Relaxed crystal structures

Ta3In (Pm-3n), relaxed in PBE:
{"group": "Pm-3n", "cell": {"a": 5.326}, "sites": [["In", "2a", 0, 0, 0], ["Ta", "6c", 0.25, 0, 0.5]]}

TaNb3 (Fm-3m), relaxed in PBE:
{"group": "Fm-3m", "cell": {"a": 6.625}, "sites": [["Ta", "4a", 0, 0, 0], ["Nb", "4b", 0.5, 0.5, 0.5], ["Nb", "8c", 0.25, 0.25, 0.25]]}

Ti2TaNb (Fm-3m), relaxed in PBE:
{"group": "Fm-3m", "cell": {"a": 6.541}, "sites": [["Ta", "4a", 0, 0, 0], ["Nb", "4b", 0.5, 0.5, 0.5], ["Ti", "8c", 0.25, 0.25, 0.25]]}

Ti2TaNb (F-43m), relaxed in PBE:
{"group": "F-43m", "cell": {"a": 6.57}, "sites": [["Ta", "4a", 0, 0, 0], ["Ti", "4b", 0.5, 0.5, 0.5], ["Nb", "4c", 0.25, 0.25, 0.25], ["Ti", "4d", 0.75, 0.75, 0.75]]}

HfTa2V6 (P-3m1), relaxed in PBE:
{"group": "P-3m1", "cell": {"a": 5.069, "c": 12.533}, "sites": [["Ta", "2c", 0, 0, 0.3765], ["Ta", "2d", "1/3", "2/3", 0.04], ["Hf", "2d", "1/3", "2/3", 0.2908], ["V", "1a", 0, 0, 0], ["V", "2d", "1/3", "2/3", 0.6672], ["V", "3f", 0.5, 0, 0.5], ["V", "6i", 0.1673, 0.8327, 0.8367]]}

ZrTa2V6 (P-3m1), relaxed in PBE:
{"group": "P-3m1", "cell": {"a": 5.071, "c": 12.591}, "sites": [["Ta", "2c", 0, 0, 0.3772], ["Ta", "2d", "1/3", "2/3", 0.0394], ["Zr", "2d", "1/3", "2/3", 0.2905], ["V", "1a", 0, 0, 0], ["V", "2d", "1/3", "2/3", 0.6665], ["V", "3f", 0.5, 0, 0.5], ["V", "6i", 0.1674, 0.8326, 0.8375]]}

TiTa2V6 (P-3m1), relaxed in PBE:
{"group": "P-3m1", "cell": {"a": 5.034, "c": 12.329}, "sites": [["Ta", "2c", 0, 0, 0.3752], ["Ta", "2d", "1/3", "2/3", 0.0419], ["Ti", "2d", "1/3", "2/3", 0.2923], ["V", "1a", 0, 0, 0], ["V", "2d", "1/3", "2/3", 0.6673], ["V", "3f", 0.5, 0, 0.5], ["V", "6i", 0.1667, 0.8333, 0.8328]]}

HfTa2V6 (I41/amd), relaxed in PBE:
{"group": "I4_1/amd", "origin": 2, "cell": {"a": 5.073, "c": 21.657}, "sites": [["Hf", "4a", 0, 0.75, 0.125], ["Ta", "8e", 0, 0.25, 0.209], ["V", "8c", 0, 0, 0], ["V", "16h", 0, 0.0026, 0.3327]]}
